Relaxed surfaces of Mg3Pt (P63cm)

Miller indices refer to the conventional cell with roughly a = 7.9 Å, c = 8.3 Å. A slab's termination, or an adsorbate's site, needn't be the most stable one. Unless it was free, the lattice is the bulk crystal's, which may come from another functional.

A (11-20) slab with N added as an adsorbate (36 Mg, 1 N and 12 Pt atoms), relaxed in RPBE with the first 27 atoms held:
49
Lattice="8.4442 0 0 0 13.9576 0 0 0 22.3784" pbc="T T F"
Mg 0.424 0 5.924
Mg 0.703 4.602 6.041
Mg 0.703 9.355 6.041
Mg 6.424 1.803 6.875
Mg 6.424 12.155 6.875
Mg 3.2 6.979 7.001
Mg 3.34 2.624 7.332
Mg 3.34 11.334 7.332
Pt 0.624 2.266 7.446
Pt 0.502 6.979 7.372
Pt 0.624 11.692 7.446
Mg 6.214 6.979 7.547
Mg 2.2 0 8.242
Pt 4.914 0 8.33
Mg 7.44 4.279 8.512
Mg 7.44 9.679 8.512
Pt 4.678 4.736 8.618
Pt 4.678 9.222 8.618
Mg 1.885 4.933 8.797
Mg 1.885 9.025 8.797
Mg 7.737 0 8.925
Mg 5.188 2.286 9.767
Mg 5.188 11.672 9.767
Mg 4.135 6.979 9.936
Mg 8.357 6.979 9.942
Mg 0.965 2.286 10.112
Mg 0.965 11.672 10.112
Mg 3.475 0.016 10.942
Mg 6.073 8.961 11.031
Mg 6.14 4.989 11.104
Pt 0.468 4.721 11.247
Mg 3.245 4.298 11.349
Pt 0.514 9.221 11.286
Pt 0.642 0.019 11.535
Mg 3.175 9.653 11.452
Mg 6.381 13.903 11.64
Mg 1.93 6.919 12.287
Pt 4.804 2.233 12.416
Pt 4.676 11.8 12.408
Mg 7.513 2.587 12.481
Pt 4.595 6.837 12.494
Mg 7.423 11.243 12.624
N 7.147 9.196 12.834
Mg 2.153 1.85 12.98
Mg 7.314 7.139 12.972
Mg 2.093 12.218 13.028
Mg 5.251 9.37 13.708
Mg 4.919 4.514 13.843
Mg 4.572 0.041 13.964

A (11-20) slab with N added as an adsorbate (36 Mg, 1 N and 12 Pt atoms), relaxed in RPBE with the first 27 atoms held:
49
Lattice="8.4442 0 0 0 13.9576 0 0 0 22.3784" pbc="T T F"
Mg 0.424 0 5.924
Mg 0.703 4.602 6.041
Mg 0.703 9.355 6.041
Mg 6.424 1.803 6.875
Mg 6.424 12.155 6.875
Mg 3.2 6.979 7.001
Mg 3.34 2.624 7.332
Mg 3.34 11.334 7.332
Pt 0.624 2.266 7.446
Pt 0.502 6.979 7.372
Pt 0.624 11.692 7.446
Mg 6.214 6.979 7.547
Mg 2.2 0 8.242
Pt 4.914 0 8.33
Mg 7.44 4.279 8.512
Mg 7.44 9.679 8.512
Pt 4.678 4.736 8.618
Pt 4.678 9.222 8.618
Mg 1.885 4.933 8.797
Mg 1.885 9.025 8.797
Mg 7.737 0 8.925
Mg 5.188 2.286 9.767
Mg 5.188 11.672 9.767
Mg 4.135 6.979 9.936
Mg 8.357 6.979 9.942
Mg 0.965 2.286 10.112
Mg 0.965 11.672 10.112
Mg 3.565 13.895 10.927
Mg 6.033 4.916 11.061
Mg 6.096 9.042 11.076
Pt 0.45 9.266 11.227
Mg 3.215 9.703 11.328
Pt 0.302 4.938 11.404
Pt 0.724 13.826 11.492
Mg 6.477 0 11.622
Mg 3.054 4.211 11.706
N 1.255 3.114 12.059
Mg 1.946 7.097 12.307
Pt 4.88 11.663 12.42
Pt 4.999 2.242 12.452
Pt 4.668 6.932 12.519
Mg 7.584 11.321 12.545
Mg 7.718 2.6 12.581
Mg 7.384 6.971 12.787
Mg 2.309 1.653 12.976
Mg 2.25 12.132 13.001
Mg 4.905 9.312 13.804
Mg 5.156 4.581 13.869
Mg 4.726 13.918 13.93

A (11-20) slab (36 Mg and 12 Pt atoms), relaxed in RPBE with the first 27 atoms held:
48
Lattice="8.4442 0 0 0 13.9576 0 0 0 22.3784" pbc="T T F"
Mg 0.424 0 5.924
Mg 0.703 4.602 6.041
Mg 0.703 9.355 6.041
Mg 6.424 1.803 6.875
Mg 6.424 12.155 6.875
Mg 3.2 6.979 7.001
Mg 3.34 2.624 7.332
Mg 3.34 11.334 7.332
Pt 0.624 2.266 7.446
Pt 0.502 6.979 7.372
Pt 0.624 11.692 7.446
Mg 6.214 6.979 7.547
Mg 2.2 0 8.242
Pt 4.914 0 8.33
Mg 7.44 4.279 8.512
Mg 7.44 9.679 8.512
Pt 4.678 4.736 8.618
Pt 4.678 9.222 8.618
Mg 1.885 4.933 8.797
Mg 1.885 9.025 8.797
Mg 7.737 0 8.925
Mg 5.188 2.286 9.767
Mg 5.188 11.672 9.767
Mg 4.135 6.979 9.936
Mg 8.357 6.979 9.942
Mg 0.965 2.286 10.112
Mg 0.965 11.672 10.112
Mg 3.505 0.002 10.953
Mg 6.107 4.941 11.07
Mg 6.113 9.01 11.074
Pt 0.454 4.737 11.26
Pt 0.457 9.222 11.258
Mg 3.215 4.281 11.365
Mg 3.215 9.672 11.368
Pt 0.688 0.001 11.544
Mg 6.417 0.003 11.632
Mg 2.005 6.978 12.327
Pt 4.83 2.263 12.431
Pt 4.831 11.692 12.429
Mg 7.538 2.636 12.535
Pt 4.73 6.98 12.502
Mg 7.537 11.328 12.535
Mg 7.414 6.962 12.888
Mg 2.192 1.808 13.002
Mg 2.198 12.148 12.997
Mg 4.93 4.603 13.82
Mg 4.94 9.357 13.818
Mg 4.629 13.952 13.937
